Relaxed structures: P3121 GeO2(10-11) on F-43m CuI(110)

3 cells of GeO2(10-11) on 4 of CuI(110), with [2-1-1-3] along [1-1-2]; the film is strained by −0.8% and −2.4% in the plane and +0.9% along its normal. The learned potential PET-MAD placed the film on the substrate, for up to three pairs of terminations. DFT then relaxed up to 6 Å on each side of the interface, with the rest of the substrate held and the rest of the film rigid, and the same atoms of each slab alone.

The interface (36 Cu, 54 Ge, 36 I and 108 O atoms), relaxed in r2SCAN+rVV10:
234
Lattice="4.2321 5.9851 0 -12.6964 5.9851 0 0 0 51.84" pbc="T T F"
I -2.132 1.431 6.681
I -10.597 7.417 6.681
I -6.365 7.417 6.681
I -2.132 7.417 6.681
Cu -0.018 0.667 7.872
Cu -8.482 6.653 7.872
Cu -4.25 6.653 7.872
Cu -0.018 6.653 7.872
Cu -2.094 2.717 8.864
Cu -10.559 8.703 8.864
Cu -6.327 8.703 8.864
Cu -2.095 8.703 8.864
I -8.451 4.346 8.995
I -4.219 4.346 8.995
I 0.013 4.346 8.995
I -8.451 10.332 8.995
Cu -8.458 5.941 10.997
Cu -4.226 5.941 10.997
Cu 0.006 5.941 10.997
Cu -8.458 11.926 10.997
I -2.112 1.448 11.119
I -10.576 7.434 11.119
I -6.344 7.434 11.119
I -2.112 7.434 11.119
Cu -6.348 2.993 13.193
Cu -2.116 2.993 13.193
Cu 2.116 2.993 13.193
I -8.464 4.489 13.193
I -4.232 4.489 13.193
I 0 4.489 13.193
Cu -6.348 8.978 13.193
I -8.464 10.474 13.193
Cu 0 0 15.309
I -2.116 1.496 15.309
Cu -8.464 5.985 15.309
Cu -4.232 5.985 15.309
Cu 0 5.985 15.309
I -10.58 7.481 15.309
I -6.348 7.481 15.309
I -2.116 7.481 15.309
Cu -6.348 2.993 17.425
Cu -2.116 2.993 17.425
Cu 2.116 2.993 17.425
I -8.464 4.489 17.425
I -4.232 4.489 17.425
I 0 4.489 17.425
Cu -6.348 8.978 17.425
I -8.464 10.474 17.425
I -6.348 7.387 19.399
I -2.132 1.481 19.477
Cu -4.216 5.945 19.595
Cu -8.517 5.984 19.563
Cu -0.003 5.955 19.576
Cu 4.208 5.978 19.558
I -10.613 7.497 19.567
I -2.107 7.481 19.612
Cu -6.393 8.997 21.365
Cu -2.044 2.887 21.612
I -8.499 4.463 21.63
Cu -6.338 3.152 21.682
I -4.126 4.446 21.727
I 0.05 4.476 21.717
I -8.486 10.464 21.656
Cu -10.499 8.907 21.856
I -6.359 7.566 23.419
Cu -5.81 4.992 23.53
I -1.685 1.428 23.611
I -10.532 7.053 23.616
Cu 0.312 6.118 23.697
I -2.116 7.299 23.713
Cu 2.466 4.691 23.774
Cu -8.38 5.92 24.341
O -6.913 4.817 25.129
O 1.916 3.769 25.503
O 0.589 5.997 25.718
O -3.655 2.986 26.088
O 3.778 5.605 26.207
Ge -2.876 7.245 26.217
Ge -9.685 5.534 26.33
Ge 0.297 4.132 26.439
O -1.373 4.711 26.37
O -6.524 7.218 26.402
O -3.772 5.764 26.489
O -3.96 8.558 26.527
O -6.357 10.002 26.543
O -0.292 2.433 26.646
Ge -6.761 5.521 26.729
Ge 0.23 7.369 26.727
Ge -2.932 4.282 27.005
Ge 2.865 4.322 26.959
O -10.667 6.816 27.037
Ge -5.629 8.518 27.092
Ge 0.299 0.897 27.17
O -1.466 7.498 27.198
O -8.345 5.425 27.481
O 1.337 4.49 27.856
O -5.776 4.898 28.041
O -8.849 9.268 27.98
O 1.206 7.269 28.167
O -0.233 0.29 28.747
O -2.932 4.062 28.744
O -5.662 8.145 28.799
O 0.061 2.824 29.604
O -9.948 4.813 29.604
O -2.813 6.718 29.556
Ge -6.364 4.978 29.704
Ge -9.194 9.069 29.701
Ge 0.701 7.111 29.822
O -9.954 7.531 30.035
O -7.213 3.492 30.069
Ge -3.27 5.121 30.096
Ge -6.067 9.182 30.127
Ge -0.459 1.263 30.173
O -4.713 2.332 30.244
O -0.08 5.587 30.166
O -7.463 6.242 30.192
O 2.468 4.314 30.385
Ge -9.175 6.054 30.531
Ge -2.179 8.004 30.532
Ge 0.74 4.102 30.558
O -7.734 9.178 30.625
O -4.924 5.215 30.651
O -2.098 1.37 30.774
O -2.376 4.582 31.5
O -12.25 6.577 31.5
O -5.197 8.572 31.5
O 0.416 3.556 32.202
O -9.459 5.551 32.202
O -2.405 7.546 32.202
O -6.363 4.193 32.99
O 0.69 6.188 32.99
O -9.185 8.183 32.99
Ge -0.059 0.496 33.172
Ge -2.881 4.486 33.172
Ge -5.702 8.476 33.172
O -3.658 2.949 33.471
O 3.396 4.944 33.471
O -6.479 6.939 33.471
Ge 0.186 4.618 33.565
Ge -9.689 6.613 33.565
Ge -2.635 8.608 33.565
O -1.177 1.726 33.686
O -3.999 5.716 33.686
O -6.82 9.706 33.686
Ge -2.884 1.478 33.975
Ge -5.705 5.468 33.975
Ge -8.526 9.458 33.975
O -1.456 4.711 34.143
O -11.331 6.706 34.143
O -4.278 8.701 34.143
O 1.085 4.036 34.936
O -8.79 6.031 34.936
O -1.737 8.026 34.936
O -5.999 5.005 35.638
O 1.055 7 35.638
O -8.82 8.995 35.638
O -2.903 3.647 36.426
O -5.725 7.637 36.426
O -8.546 11.627 36.426
Ge 0.58 3.94 36.608
Ge -9.295 5.935 36.608
Ge -2.242 7.93 36.608
O -0.197 2.403 36.907
O -3.019 6.394 36.907
O -5.84 10.384 36.907
Ge -3.407 2.077 37.001
Ge -6.228 6.067 37.001
Ge -9.05 10.057 37.001
O -0.539 5.17 37.122
O -10.414 7.165 37.122
O -3.36 9.16 37.122
Ge 0.576 0.932 37.411
Ge -2.245 4.922 37.411
Ge -5.066 8.912 37.411
O 2.004 4.165 37.579
O -7.871 6.16 37.579
O -0.818 8.155 37.579
O -2.509 1.495 38.372
O -5.33 5.485 38.372
O -8.152 9.476 38.372
O 0.283 0.469 39.074
O -2.539 4.459 39.074
O -5.36 8.449 39.074
O 0.557 3.101 39.862
O -9.318 5.096 39.862
O -2.264 7.091 39.862
Ge -5.868 5.333 40.009
Ge 1.186 7.328 40.009
Ge -8.689 9.323 40.009
O -6.569 3.775 40.24
O 0.484 5.77 40.24
O -9.39 7.765 40.24
Ge 0.181 1.518 40.451
Ge -2.641 5.509 40.451
Ge -5.462 9.499 40.451
O -4.117 2.558 40.619
O 2.937 4.553 40.619
O -6.938 6.549 40.619
Ge 1.205 4.337 40.934
Ge -8.67 6.332 40.934
Ge -1.617 8.327 40.934
O -1.567 1.551 41.094
O -4.388 5.541 41.094
O -7.21 9.531 41.094
O -1.652 4.842 41.686
O -11.527 6.837 41.686
O -4.474 8.832 41.686
O 0.875 3.661 42.487
O -9 5.656 42.487
O -1.946 7.652 42.487
Ge -2.032 1.552 43.039
O -5.855 4.177 42.981
Ge -4.853 5.543 43.039
O 1.198 6.172 42.981
O -8.677 8.167 42.981
Ge -7.675 9.533 43.039
O -2.831 3.035 43.31
O -5.653 7.026 43.31
O -8.474 11.016 43.31
Ge -2.013 4.59 43.404
Ge -11.888 6.585 43.404
Ge -4.835 8.58 43.404
O -0.525 1.629 43.866
O -3.346 5.62 43.866
O -6.167 9.61 43.866
Ge 1.012 4.653 44.011
Ge -8.863 6.648 44.011
Ge -1.809 8.643 44.011
O -0.702 4.788 44.463
O -10.577 6.783 44.463
O -3.523 8.778 44.463
O 2.129 4.235 45.142
O -7.746 6.23 45.142
O -0.692 8.225 45.142

The strained slab of P3121 GeO2(10-11) alone (54 Ge and 108 O atoms), relaxed in r2SCAN+rVV10:
162
Lattice="4.2321 5.9851 0 -12.6964 5.9851 0 0 0 33.6" pbc="T T F"
O 1.849 3.557 7.032
O -8.202 5.402 7.102
O 0.67 5.956 7.083
O -3.554 2.936 7.518
O 3.673 5.572 7.627
O -6.204 7.342 7.633
Ge 0.317 4.143 7.822
O -1.333 4.804 7.867
O -10.829 6.871 7.946
O -0.456 2.468 8.105
Ge 0.393 7.274 8.112
Ge -9.634 5.665 8.166
Ge -7.107 6.039 8.344
O -6.185 10.092 8.26
Ge 2.795 4.259 8.355
O -3.672 5.732 8.422
Ge 0.188 0.912 8.476
Ge -2.799 4.156 8.477
O -3.754 8.535 8.632
Ge -5.511 8.557 8.666
O -1.198 7.561 8.878
Ge -2.829 7.117 9.007
O 1.296 4.508 9.312
O -6.107 5.042 9.39
O -8.521 6.348 9.396
O -8.866 9.28 9.425
O 1.386 7.257 9.577
O 0.006 0.303 10.146
O -2.766 3.922 10.244
O -5.927 8.04 10.289
O -2.771 6.732 10.924
O 0.037 2.837 11.044
O -9.801 4.727 11.038
Ge -6.402 5.018 11.116
Ge -9.22 9.078 11.128
Ge 0.803 7.058 11.193
O -7.111 3.441 11.455
Ge -3.229 5.003 11.498
O -9.958 7.531 11.522
Ge -0.385 1.234 11.562
O -0.092 5.604 11.595
Ge -6.133 9.166 11.611
O -4.59 2.3 11.71
O 2.448 4.322 11.822
O -4.88 5.232 11.946
O -7.409 6.194 11.893
Ge 0.724 4.102 11.989
Ge -9.158 6.055 11.981
Ge -2.039 8.027 12.018
O -7.785 9.261 12.105
O -2.027 1.284 12.183
O -2.372 4.572 12.939
O -12.247 6.567 12.939
O -5.193 8.562 12.939
O 0.42 3.546 13.641
O -9.455 5.541 13.641
O -2.402 7.536 13.641
O -6.36 4.183 14.429
O 0.694 6.178 14.429
O -9.181 8.173 14.429
Ge -0.056 0.486 14.611
Ge -2.877 4.476 14.611
Ge -5.699 8.466 14.611
O -3.654 2.939 14.91
O 3.399 4.934 14.91
O -6.475 6.929 14.91
Ge 0.19 4.608 15.004
Ge -9.685 6.603 15.004
Ge -2.631 8.598 15.004
O -1.174 1.716 15.125
O -3.995 5.706 15.125
O -6.817 9.696 15.125
Ge -2.88 1.468 15.414
Ge -5.702 5.458 15.414
Ge -8.523 9.448 15.414
O -1.453 4.701 15.582
O -11.328 6.696 15.582
O -4.274 8.691 15.582
O 1.088 4.026 16.375
O -8.787 6.021 16.375
O -1.733 8.016 16.375
O -5.995 4.995 17.077
O 1.058 6.99 17.077
O -8.817 8.985 17.077
O -2.9 3.637 17.865
O -5.721 7.627 17.865
O -8.543 11.617 17.865
Ge 0.583 3.93 18.047
Ge -9.292 5.925 18.047
Ge -2.239 7.92 18.047
O -0.194 2.393 18.346
O -3.015 6.383 18.346
O -5.837 10.374 18.346
Ge -3.404 2.067 18.44
Ge -6.225 6.057 18.44
Ge -9.046 10.047 18.44
O -0.535 5.16 18.561
O -10.41 7.155 18.561
O -3.356 9.15 18.561
Ge 0.58 0.922 18.85
Ge -2.241 4.912 18.85
Ge -5.063 8.902 18.85
O 2.007 4.155 19.018
O -7.868 6.15 19.018
O -0.814 8.145 19.018
O -2.505 1.485 19.811
O -5.327 5.475 19.811
O -8.148 9.466 19.811
O 0.286 0.459 20.513
O -2.535 4.449 20.513
O -5.356 8.439 20.513
O 0.56 3.091 21.3
O -9.315 5.086 21.3
O -2.261 7.081 21.3
Ge -5.864 5.323 21.448
Ge 1.189 7.318 21.448
Ge -8.686 9.313 21.448
O -6.566 3.765 21.679
O 0.488 5.76 21.679
O -9.387 7.755 21.679
Ge 0.184 1.508 21.89
Ge -2.637 5.499 21.89
Ge -5.459 9.489 21.89
O -4.113 2.548 22.058
O 2.941 4.543 22.058
O -6.934 6.538 22.058
Ge 1.208 4.327 22.373
Ge -8.667 6.322 22.373
Ge -1.613 8.317 22.373
O -1.563 1.541 22.533
O -4.385 5.531 22.533
O -7.206 9.521 22.533
O -1.649 4.832 23.125
O -11.524 6.827 23.125
O -4.47 8.822 23.125
O 0.879 3.651 23.925
O -8.996 5.646 23.925
O -1.943 7.641 23.925
O -5.852 4.167 24.42
O 1.201 6.162 24.42
O -8.674 8.157 24.42
Ge -2.029 1.542 24.478
Ge -4.85 5.532 24.478
Ge -7.671 9.523 24.478
O -2.828 3.025 24.748
O -5.649 7.015 24.748
O -8.47 11.006 24.748
Ge -2.01 4.58 24.843
Ge -11.885 6.575 24.843
Ge -4.831 8.57 24.843
O -0.521 1.619 25.305
O -3.342 5.609 25.305
O -6.164 9.6 25.305
Ge 1.016 4.643 25.45
Ge -8.859 6.638 25.45
Ge -1.805 8.633 25.45
O -0.698 4.778 25.902
O -10.573 6.773 25.902
O -3.52 8.768 25.902
O 2.133 4.225 26.581
O -7.742 6.22 26.581
O -0.689 8.215 26.581
